Relaxed crystal structures

NaBiS2 (Cccm), relaxed in r2SCAN+rVV10:
{"group": "Cccm", "cell": {"a": 11.519, "b": 8.039, "c": 8.014}, "sites": [["Bi", "4a", 0, 0, 0.25], ["Na", "4b", 0, 0.5, 0.25], ["Bi", "4e", 0.25, 0.25, 0], ["Na", "4f", 0.25, 0.75, 0], ["S", "8g", 0.2462, 0, 0.25], ["S", "8l", 0.007, 0.2463, 0]]}

TlSr2BiS4 (Cmmm), relaxed in r2SCAN+rVV10:
{"group": "Cmmm", "cell": {"a": 11.98, "b": 8.573, "c": 4.19}, "sites": [["Bi", "2a", 0, 0, 0], ["Tl", "2b", 0.5, 0, 0], ["Sr", "4f", 0.25, 0.25, 0.5], ["S", "4g", 0.2374, 0, 0], ["S", "4j", 0, 0.2259, 0.5]]}

TlSr2BiS4 (P2/c), relaxed in r2SCAN+rVV10:
{"group": "P2/c", "cell": {"a": 8.479, "b": 8.502, "c": 7.276, "beta": 124.54}, "sites": [["Bi", "2e", 0, 0.1295, 0.25], ["Tl", "2f", 0.5, 0.6156, 0.25], ["Sr", "2e", 0, 0.623, 0.25], ["Sr", "2f", 0.5, 0.1261, 0.25], ["S", "4g", 0.2389, 0.8826, 0.2373], ["S", "4g", 0.7769, 0.3525, 0.2649]]}

TlBa2BiS4 (Cmmm), relaxed in r2SCAN+rVV10:
{"group": "Cmmm", "cell": {"a": 12.378, "b": 8.935, "c": 4.31}, "sites": [["Bi", "2a", 0, 0, 0], ["Tl", "2b", 0.5, 0, 0], ["Ba", "4f", 0.25, 0.25, 0.5], ["S", "4g", 0.2319, 0, 0], ["S", "4j", 0, 0.218, 0.5]]}

TlBa2BiS4 (Cm), relaxed in r2SCAN+rVV10:
{"group": "Cm", "cell": {"a": 12.397, "b": 8.877, "c": 4.404, "beta": 91.08}, "sites": [["Bi", "2a", 0.004, 0, 0.016], ["Tl", "2a", 0.5077, 0, -0.0365], ["Ba", "4b", 0.251, 0.2507, 0.4845], ["S", "2a", 0.2228, 0, 0.9857], ["S", "2a", 0.7532, 0, 0.986], ["S", "4b", 0.0007, 0.2237, 0.4147]]}

Na2BiSbS4 (Ccc2), relaxed in r2SCAN:
{"group": "Ccc2", "cell": {"a": 11.461, "b": 8.193, "c": 8.12}, "sites": [["Bi", "4a", 0, 0, 0.26], ["Na", "4b", 0, 0.5, 0.2698], ["Sb", "4c", 0.25, 0.25, 0.0394], ["Na", "4c", 0.25, 0.25, 0.515], ["S", "8d", 0.248, 0.0228, 0.2406], ["S", "8d", 0.0081, 0.2424, 0.0216]]}

TlSr2BiS4 (P21/m), relaxed in r2SCAN+rVV10:
{"group": "P2_1/m", "cell": {"a": 11.991, "b": 4.182, "c": 8.618, "beta": 91.73}, "sites": [["Bi", "2e", 0.1261, 0.25, 0.118], ["Tl", "2e", 0.1194, 0.25, 0.6076], ["Sr", "2e", 0.3746, 0.75, 0.374], ["Sr", "2e", 0.3687, 0.75, 0.8663], ["S", "2e", 0.1151, 0.75, 0.8854], ["S", "2e", 0.1338, 0.75, 0.3298], ["S", "2e", 0.3691, 0.25, 0.1166], ["S", "2e", 0.38, 0.25, 0.6238]]}

TlBa2BiS4 (C2/m), relaxed in r2SCAN+rVV10:
{"group": "I2/m", "cell": {"a": 12.409, "b": 8.844, "c": 8.862, "beta": 90.64}, "sites": [["Bi", "4i", 0.2524, 0, 0.2716], ["Tl", "4i", 0.2448, 0, 0.7443], ["Ba", "4g", 0, 0.2489, 0], ["Ba", "4h", 0.5, 0.2507, 0], ["S", "4i", 0.4709, 0, 0.2504], ["S", "4i", 0.0016, 0, 0.251], ["S", "8j", 0.2498, 0.2209, 0.4736]]}

TlBa2BiS4 (P2/c), relaxed in r2SCAN+rVV10:
{"group": "P2/c", "cell": {"a": 8.851, "b": 8.792, "c": 7.554, "beta": 125.48}, "sites": [["Bi", "2e", 0, 0.132, 0.25], ["Tl", "2f", 0.5, 0.6257, 0.25], ["Ba", "2e", 0, 0.6224, 0.25], ["Ba", "2f", 0.5, 0.1243, 0.25], ["S", "4g", 0.2362, 0.8769, 0.2254], ["S", "4g", 0.7812, 0.3403, 0.2521]]}
